Relaxed structures from a DFT study of these cases:
- the H-O pair (interstitial H and interstitial O) in Cu (Fm-3m); 108-site supercell
- interstitial H in Cu (Fm-3m); 108-site supercell
- interstitial O in Cu (Fm-3m); 108-site supercell

They can include metastable forms, forms that only their symmetry keeps from distorting, and reference structures, such as a clean host or a free molecule. Many lattices were held, and may come from another functional. Learned potentials proposed many of the starting structures, and made any amorphous part.

A supercell with interstitial H and interstitial O (108 Cu, 1 H and 1 O atoms), relaxed in r2SCAN:
110
Lattice="0 0 10.7158 10.7158 0 0 0 10.7158 0" pbc="T T T"
Cu 5.328 1.753 -0.001
Cu 6.951 3.572 0.001
Cu 5.328 5.39 -0.001
Cu 7.116 7.174 0.003
Cu 5.349 8.93 0.003
Cu 8.933 8.93 0.003
Cu 7.116 10.686 0.003
Cu 0.019 1.732 1.805
Cu 3.571 1.766 1.797
Cu 7.112 1.755 1.815
Cu 1.848 3.572 1.802
Cu 5.321 3.572 1.817
Cu 0.019 5.412 1.805
Cu 3.571 5.377 1.797
Cu 7.112 5.389 1.815
Cu 1.801 7.157 1.795
Cu 5.344 7.159 1.799
Cu 8.924 7.174 1.817
Cu 0.013 8.93 1.799
Cu 3.572 8.93 1.795
Cu 7.129 8.93 1.803
Cu 1.801 10.702 1.795
Cu 5.344 10.701 1.799
Cu 8.924 10.686 1.817
H 0.066 3.572 1.852
Cu 8.871 3.572 1.976
Cu 8.913 1.745 3.612
Cu 1.806 1.765 3.592
Cu 5.341 1.771 3.587
Cu 0.016 3.572 3.634
Cu 3.567 3.572 3.587
Cu 7.098 3.572 3.615
Cu 1.806 5.379 3.592
Cu 5.341 5.373 3.587
Cu 8.913 5.398 3.612
Cu 0.009 7.157 3.587
Cu 3.574 7.158 3.583
Cu 7.128 7.162 3.59
Cu 1.794 8.93 3.58
Cu 5.35 8.93 3.585
Cu 8.928 8.93 3.589
Cu 0.009 10.702 3.587
Cu 3.574 10.702 3.583
Cu 7.128 10.698 3.59
Cu 0.011 1.766 5.357
Cu 3.574 1.772 5.36
Cu 7.124 1.767 5.364
Cu 1.801 3.572 5.353
Cu 5.337 3.572 5.359
Cu 8.92 3.572 5.362
Cu 0.011 5.377 5.357
Cu 3.574 5.371 5.36
Cu 7.124 5.377 5.364
Cu 1.797 7.158 5.36
Cu 5.35 7.156 5.363
Cu 8.927 7.163 5.364
Cu 0.009 8.93 5.358
Cu 3.575 8.93 5.361
Cu 7.136 8.93 5.365
Cu 1.797 10.702 5.36
Cu 5.35 10.704 5.363
Cu 8.927 10.697 5.364
Cu 1.801 1.771 7.127
Cu 5.348 1.773 7.134
Cu 8.929 1.753 7.114
Cu 0.031 3.572 7.107
Cu 3.573 3.572 7.123
Cu 7.11 3.572 7.111
Cu 1.801 5.373 7.127
Cu 5.348 5.371 7.134
Cu 8.929 5.39 7.114
Cu 0.013 7.159 7.13
Cu 3.577 7.156 7.136
Cu 7.137 7.158 7.138
Cu 1.799 8.93 7.136
Cu 5.356 8.93 7.142
Cu 8.933 8.93 7.135
Cu 0.013 10.701 7.13
Cu 3.577 10.704 7.136
Cu 7.137 10.702 7.138
Cu 8.931 3.572 8.737
Cu 0.029 1.755 8.898
Cu 3.578 1.767 8.91
Cu 7.121 1.76 8.907
Cu 1.829 3.572 8.884
Cu 5.326 3.572 8.895
Cu 0.029 5.389 8.898
Cu 3.578 5.377 8.91
Cu 7.121 5.384 8.907
Cu 1.804 7.162 8.914
Cu 5.352 7.158 8.923
Cu 8.933 7.174 8.902
Cu 0.017 8.93 8.915
Cu 3.579 8.93 8.922
Cu 7.137 8.93 8.923
Cu 1.804 10.698 8.914
Cu 5.352 10.702 8.923
Cu 8.933 10.686 8.902
Cu 8.928 1.607 10.714
Cu 1.826 1.745 10.699
Cu 0.19 3.572 10.657
Cu 3.576 3.572 10.706
O 8.913 3.572 10.699
Cu 1.826 5.398 10.699
Cu 8.928 5.537 10.714
Cu 0.031 7.174 10.71
Cu 3.578 7.163 10.713
Cu 1.803 8.93 10.714
Cu 0.031 10.686 10.71
Cu 3.578 10.697 10.713

A supercell with interstitial H and interstitial O (108 Cu, 1 H and 1 O atoms), relaxed in r2SCAN:
110
Lattice="0 0 10.7158 10.7158 0 0 0 10.7158 0" pbc="T T T"
Cu 1.828 0.024 1.786
Cu 5.358 0.014 1.786
Cu 8.888 0.024 1.786
Cu 0 1.72 1.786
Cu 3.589 1.782 1.786
Cu 7.126 1.782 1.786
Cu 1.852 3.543 1.786
Cu 8.864 3.543 1.786
H 0 3.557 1.786
Cu 5.358 3.558 1.786
Cu 0 5.226 1.786
Cu 3.605 5.333 1.786
Cu 7.11 5.333 1.786
Cu 1.972 7.15 1.786
Cu 5.358 7.146 1.786
Cu 8.744 7.15 1.786
O 0 7.159 1.786
Cu 3.607 8.961 1.786
Cu 7.109 8.961 1.786
Cu 0 9.128 1.786
Cu 0 0.024 3.614
Cu 3.589 0.008 3.587
Cu 7.127 0.008 3.587
Cu 1.808 1.776 3.594
Cu 5.358 1.785 3.582
Cu 8.908 1.776 3.594
Cu 0 3.543 3.638
Cu 3.586 3.561 3.588
Cu 7.13 3.561 3.588
Cu 1.821 5.346 3.607
Cu 5.358 5.346 3.587
Cu 8.894 5.346 3.607
Cu 3.604 7.147 3.604
Cu 7.112 7.147 3.604
Cu 5.358 8.942 3.587
Cu 1.812 8.955 3.598
Cu 8.903 8.955 3.598
Cu 0 7.15 3.758
Cu 1.801 0.008 5.375
Cu 5.358 0.006 5.369
Cu 8.915 0.008 5.375
Cu 0 1.782 5.375
Cu 3.584 1.784 5.37
Cu 7.132 1.784 5.37
Cu 1.802 3.561 5.372
Cu 5.358 3.563 5.368
Cu 8.914 3.561 5.372
Cu 0 5.333 5.391
Cu 3.588 5.35 5.374
Cu 7.128 5.35 5.374
Cu 1.818 7.147 5.39
Cu 5.358 7.144 5.373
Cu 8.898 7.147 5.39
Cu 3.586 8.938 5.372
Cu 7.13 8.938 5.372
Cu 0 8.961 5.392
Cu 0 0.014 7.144
Cu 3.583 0.006 7.144
Cu 7.133 0.006 7.144
Cu 1.796 1.785 7.144
Cu 5.358 1.784 7.144
Cu 8.92 1.785 7.144
Cu 0 3.558 7.144
Cu 3.582 3.563 7.144
Cu 7.134 3.563 7.144
Cu 1.801 5.346 7.144
Cu 5.358 5.349 7.144
Cu 8.915 5.346 7.144
Cu 0 7.146 7.144
Cu 3.587 7.144 7.144
Cu 7.129 7.144 7.144
Cu 1.801 8.942 7.144
Cu 5.358 8.936 7.144
Cu 8.914 8.942 7.144
Cu 1.801 0.008 8.913
Cu 5.358 0.006 8.919
Cu 8.915 0.008 8.913
Cu 0 1.782 8.912
Cu 3.584 1.784 8.918
Cu 7.132 1.784 8.918
Cu 1.802 3.561 8.916
Cu 5.358 3.563 8.92
Cu 8.914 3.561 8.916
Cu 0 5.333 8.896
Cu 3.588 5.35 8.914
Cu 7.128 5.35 8.914
Cu 1.818 7.147 8.898
Cu 5.358 7.144 8.915
Cu 8.898 7.147 8.898
Cu 3.586 8.938 8.916
Cu 7.13 8.938 8.916
Cu 0 8.961 8.895
Cu 0 7.15 10.53
Cu 0 0.024 10.674
Cu 3.589 0.008 10.701
Cu 7.127 0.008 10.701
Cu 1.808 1.776 10.694
Cu 5.358 1.785 10.706
Cu 8.908 1.776 10.694
Cu 0 3.543 10.65
Cu 3.586 3.561 10.7
Cu 7.13 3.561 10.7
Cu 1.821 5.346 10.68
Cu 5.358 5.346 10.7
Cu 8.894 5.346 10.68
Cu 3.604 7.147 10.684
Cu 7.112 7.147 10.684
Cu 5.358 8.942 10.7
Cu 1.812 8.955 10.689
Cu 8.903 8.955 10.689

A supercell with interstitial H and interstitial O (108 Cu, 1 H and 1 O atoms), relaxed in r2SCAN:
110
Lattice="0 0 10.7158 10.7158 0 0 0 10.7158 0" pbc="T T T"
Cu 1.792 10.715 1.606
Cu 5.391 -0.001 1.755
Cu 3.601 1.806 1.759
Cu 7.146 1.794 1.771
Cu 10.687 1.76 1.757
H 0.001 3.583 1.787
Cu 1.827 3.6 1.756
Cu 5.374 3.583 1.773
Cu 8.883 3.586 1.776
Cu 3.591 5.362 1.771
Cu 7.141 5.366 1.779
Cu 10.705 5.399 1.775
Cu 1.797 7.116 1.756
Cu 5.37 7.134 1.776
Cu 8.913 7.134 1.778
Cu 3.599 8.907 1.761
Cu 7.142 8.914 1.774
Cu 10.695 8.903 1.765
Cu 8.896 10.707 1.757
Cu 3.756 0.004 3.568
Cu 5.39 1.816 3.571
Cu 8.889 1.806 3.584
Cu 1.797 1.956 3.583
Cu 3.603 3.601 3.575
Cu 7.143 3.586 3.577
Cu 10.686 3.6 3.613
Cu 1.797 5.368 3.583
Cu 5.372 5.356 3.574
Cu 8.906 5.367 3.585
Cu 3.607 7.116 3.576
Cu 7.138 7.134 3.576
Cu 10.685 7.116 3.583
Cu 1.789 8.743 3.575
Cu 5.385 8.902 3.573
Cu 8.9 8.899 3.576
O 1.791 10.705 3.577
Cu 7.14 10.711 3.573
Cu 10.535 10.715 3.578
Cu 5.386 0.001 5.386
Cu 3.598 1.808 5.384
Cu 7.14 1.796 5.376
Cu 10.688 1.806 5.387
Cu 1.789 3.601 5.389
Cu 5.37 3.582 5.369
Cu 8.91 3.583 5.374
Cu 3.589 5.358 5.375
Cu 7.138 5.361 5.371
Cu 10.701 5.362 5.377
Cu 1.79 7.116 5.393
Cu 5.367 7.135 5.369
Cu 8.914 7.137 5.375
Cu 3.594 8.911 5.38
Cu 7.14 8.918 5.372
Cu 10.691 8.907 5.385
Cu 8.898 10.712 5.391
Cu 1.782 0.004 5.542
Cu 3.601 0.001 7.172
Cu 10.685 -0.001 7.177
Cu 1.785 1.816 7.176
Cu 5.369 1.794 7.155
Cu 8.915 1.794 7.16
Cu 3.583 3.582 7.156
Cu 7.141 3.58 7.153
Cu 10.702 3.583 7.16
Cu 1.788 5.356 7.158
Cu 5.365 5.36 7.151
Cu 8.918 5.361 7.153
Cu 3.583 7.135 7.153
Cu 7.14 7.139 7.151
Cu 10.706 7.134 7.156
Cu 1.787 8.902 7.171
Cu 5.367 8.923 7.153
Cu 8.917 8.92 7.155
Cu 7.142 10.714 7.157
Cu 3.59 1.796 8.926
Cu 7.14 1.791 8.926
Cu 10.701 1.794 8.932
Cu 1.791 3.586 8.929
Cu 5.367 3.58 8.927
Cu 8.915 3.583 8.929
Cu 3.585 5.361 8.924
Cu 7.139 5.363 8.925
Cu 10.709 5.366 8.927
Cu 1.79 7.134 8.924
Cu 5.365 7.139 8.926
Cu 8.919 7.14 8.925
Cu 3.586 8.918 8.926
Cu 7.142 8.921 8.927
Cu 10.703 8.914 8.928
Cu 1.788 10.711 8.926
Cu 5.371 10.714 8.928
Cu 8.914 10.709 8.929
Cu 1.798 1.806 10.675
Cu 5.374 1.794 10.701
Cu 8.907 1.786 10.693
Cu 3.588 3.583 10.696
Cu 7.143 3.583 10.701
Cu 10.706 3.586 10.669
Cu 1.799 5.367 10.692
Cu 5.367 5.361 10.704
Cu 8.912 5.372 10.698
Cu 3.589 7.137 10.7
Cu 7.139 7.14 10.705
Cu 10.708 7.134 10.699
Cu 1.79 8.899 10.686
Cu 5.369 8.92 10.703
Cu 8.918 8.914 10.704
Cu 3.605 10.712 10.684
Cu 7.143 10.709 10.7
Cu 10.686 10.707 10.682

A supercell with interstitial H and interstitial O (108 Cu, 1 H and 1 O atoms), relaxed in r2SCAN:
110
Lattice="0 0 10.7158 10.7158 0 0 0 10.7158 0" pbc="T T T"
Cu 0 0.024 0.024
Cu 3.588 0.007 0.01
Cu 7.128 0.007 0.01
Cu 1.809 1.774 0.002
Cu 5.358 1.785 0.008
Cu 8.907 1.774 0.002
Cu 3.584 3.561 0.004
Cu 7.132 3.561 0.004
Cu 1.817 5.347 0.011
Cu 5.358 5.345 0.012
Cu 8.899 5.347 0.011
Cu 3.603 7.147 0.028
Cu 7.113 7.147 0.028
Cu 5.358 8.942 0.016
Cu 1.814 8.956 0.023
Cu 8.902 8.956 0.023
Cu 0 7.157 0.173
Cu 1.802 0.009 1.799
Cu 5.358 0.008 1.795
Cu 8.914 0.009 1.799
Cu 0 1.747 1.798
Cu 3.581 1.782 1.793
Cu 7.135 1.782 1.793
H 0 3.56 1.798
Cu 1.831 3.564 1.794
Cu 5.358 3.565 1.793
Cu 8.885 3.564 1.794
Cu 0 5.379 1.819
Cu 3.584 5.354 1.797
Cu 7.132 5.354 1.797
Cu 1.818 7.149 1.816
Cu 5.358 7.145 1.8
Cu 8.898 7.149 1.816
Cu 3.585 8.939 1.8
Cu 7.131 8.939 1.8
Cu 0 8.96 1.82
Cu 0 0.012 3.578
Cu 3.585 0.006 3.574
Cu 7.131 0.006 3.574
Cu 1.804 1.777 3.581
Cu 5.358 1.786 3.572
Cu 8.912 1.777 3.581
Cu 0 3.56 3.611
Cu 3.581 3.565 3.575
Cu 7.135 3.565 3.575
Cu 5.358 5.35 3.573
Cu 1.809 5.356 3.584
Cu 8.907 5.356 3.584
Cu 3.589 7.147 3.575
Cu 7.127 7.147 3.575
Cu 0 7.152 3.586
Cu 1.803 8.944 3.577
Cu 5.358 8.938 3.574
Cu 8.913 8.944 3.577
Cu 1.802 0.008 5.35
Cu 8.914 0.008 5.35
Cu 0 1.78 5.346
Cu 1.802 3.559 5.349
Cu 8.914 3.559 5.349
Cu 0 5.334 5.334
Cu 1.821 7.149 5.334
Cu 5.358 7.142 5.347
Cu 8.895 7.149 5.334
Cu 3.588 8.939 5.349
Cu 7.127 8.939 5.349
Cu 0 8.963 5.331
Cu 5.358 0.007 5.351
Cu 3.585 1.784 5.352
Cu 7.131 1.784 5.352
Cu 5.358 3.563 5.35
Cu 3.588 5.348 5.351
Cu 7.128 5.348 5.351
Cu 0 7.148 6.959
Cu 0 0.027 7.11
Cu 3.588 0.009 7.135
Cu 7.127 0.009 7.135
Cu 1.803 1.781 7.129
Cu 5.358 1.784 7.136
Cu 8.913 1.781 7.129
Cu 0 3.538 7.114
Cu 3.585 3.558 7.135
Cu 7.131 3.558 7.135
Cu 1.814 5.335 7.118
Cu 5.358 5.342 7.132
Cu 8.902 5.335 7.118
Cu 3.604 7.143 7.116
Cu 7.112 7.143 7.116
Cu 5.358 8.94 7.133
Cu 1.814 8.954 7.119
Cu 8.902 8.954 7.119
Cu 1.821 0.024 8.925
Cu 5.358 0.011 8.932
Cu 8.895 0.024 8.925
Cu 0 1.772 8.922
Cu 3.589 1.783 8.927
Cu 7.127 1.783 8.927
Cu 1.818 3.542 8.925
Cu 8.898 3.542 8.925
Cu 5.358 3.558 8.929
Cu 0 5.185 8.916
Cu 3.603 5.33 8.927
Cu 7.113 5.33 8.927
Cu 1.968 7.147 8.927
Cu 5.358 7.142 8.931
Cu 8.748 7.147 8.927
O 0 7.151 8.923
Cu 3.604 8.957 8.93
Cu 7.112 8.957 8.93
Cu 0 9.115 8.926
Cu 0 3.539 10.695

A supercell with interstitial H and interstitial O (108 Cu, 1 H and 1 O atoms), relaxed in r2SCAN:
110
Lattice="0 0 10.7158 10.7158 0 0 0 10.7158 0" pbc="T T T"
Cu 1.82 1.748 -0.001
O 8.968 3.611 -0.001
Cu 7.106 7.178 -0.001
Cu 0.097 5.455 1.738
Cu 0.032 1.743 1.808
Cu 7.099 1.741 1.807
Cu 3.578 1.768 1.796
Cu 1.833 3.566 1.81
Cu 5.33 3.569 1.809
Cu 3.572 5.374 1.796
Cu 7.101 5.39 1.808
Cu 1.821 7.179 1.792
Cu 5.34 7.161 1.795
Cu 8.924 7.191 1.81
Cu 0.016 8.93 1.796
Cu 3.578 8.936 1.793
Cu 7.126 8.936 1.796
Cu 1.803 10.697 1.795
Cu 5.343 10.701 1.793
Cu 8.927 10.688 1.809
Cu 8.831 3.473 1.959
H 9.879 4.521 2.681
Cu 8.921 1.728 3.624
Cu 1.81 1.764 3.584
Cu 5.34 1.769 3.586
Cu 0.064 3.518 3.631
Cu 3.574 3.569 3.586
Cu 7.086 3.563 3.624
Cu 1.81 5.372 3.59
Cu 5.341 5.371 3.587
Cu 8.875 5.421 3.631
Cu 0.014 7.168 3.59
Cu 3.576 7.158 3.583
Cu 7.122 7.167 3.584
Cu 1.8 8.934 3.583
Cu 5.348 8.933 3.581
Cu 8.927 8.932 3.586
Cu 0.013 10.699 3.587
Cu 3.575 10.706 3.581
Cu 7.127 10.698 3.586
Cu 0.015 1.761 5.368
Cu 3.574 1.773 5.362
Cu 7.124 1.766 5.367
Cu 1.809 3.569 5.366
Cu 5.335 3.568 5.366
Cu 8.922 3.564 5.376
Cu 0.014 5.372 5.371
Cu 3.575 5.367 5.363
Cu 7.119 5.373 5.368
Cu 1.796 7.154 5.36
Cu 5.346 7.156 5.361
Cu 8.927 7.167 5.366
Cu 0.01 8.933 5.363
Cu 3.574 8.932 5.361
Cu 7.131 8.932 5.362
Cu 1.798 10.704 5.361
Cu 5.349 10.707 5.361
Cu 8.926 10.693 5.366
Cu 1.801 1.77 7.135
Cu 5.345 1.773 7.137
Cu 8.927 1.75 7.118
Cu 0.03 3.567 7.116
Cu 3.575 3.569 7.133
Cu 7.108 3.569 7.118
Cu 1.803 5.37 7.134
Cu 5.345 5.369 7.134
Cu 8.925 5.388 7.116
Cu 0.012 7.161 7.134
Cu 3.574 7.156 7.135
Cu 7.128 7.159 7.135
Cu 1.798 8.932 7.135
Cu 5.349 8.932 7.137
Cu 8.927 8.933 7.133
Cu 0.011 10.703 7.134
Cu 3.574 10.707 7.137
Cu 7.131 10.703 7.137
Cu 8.925 3.567 8.747
Cu 0.025 1.758 8.903
Cu 3.574 1.769 8.917
Cu 7.12 1.762 8.908
Cu 1.824 3.569 8.89
Cu 5.33 3.571 8.904
Cu 0.029 5.387 8.901
Cu 3.578 5.372 8.912
Cu 7.116 5.383 8.903
Cu 1.805 7.162 8.913
Cu 5.346 7.158 8.919
Cu 8.927 7.182 8.89
Cu 0.014 8.936 8.912
Cu 3.575 8.933 8.919
Cu 7.127 8.932 8.917
Cu 1.8 10.704 8.919
Cu 5.347 10.705 8.921
Cu 8.929 10.688 8.904
Cu 8.929 1.62 10.713
Cu 5.33 1.759 10.711
Cu 0.207 3.563 10.699
Cu 3.572 3.568 10.71
Cu 6.978 3.571 10.713
Cu 1.835 5.394 10.695
Cu 5.328 5.384 10.712
Cu 8.92 5.565 10.699
Cu 0.036 7.193 10.695
Cu 3.58 7.164 10.709
Cu 1.806 8.938 10.709
Cu 5.345 8.934 10.712
Cu 8.926 8.93 10.71
Cu 0.026 10.686 10.712
Cu 3.576 10.703 10.712
Cu 7.117 10.688 10.711
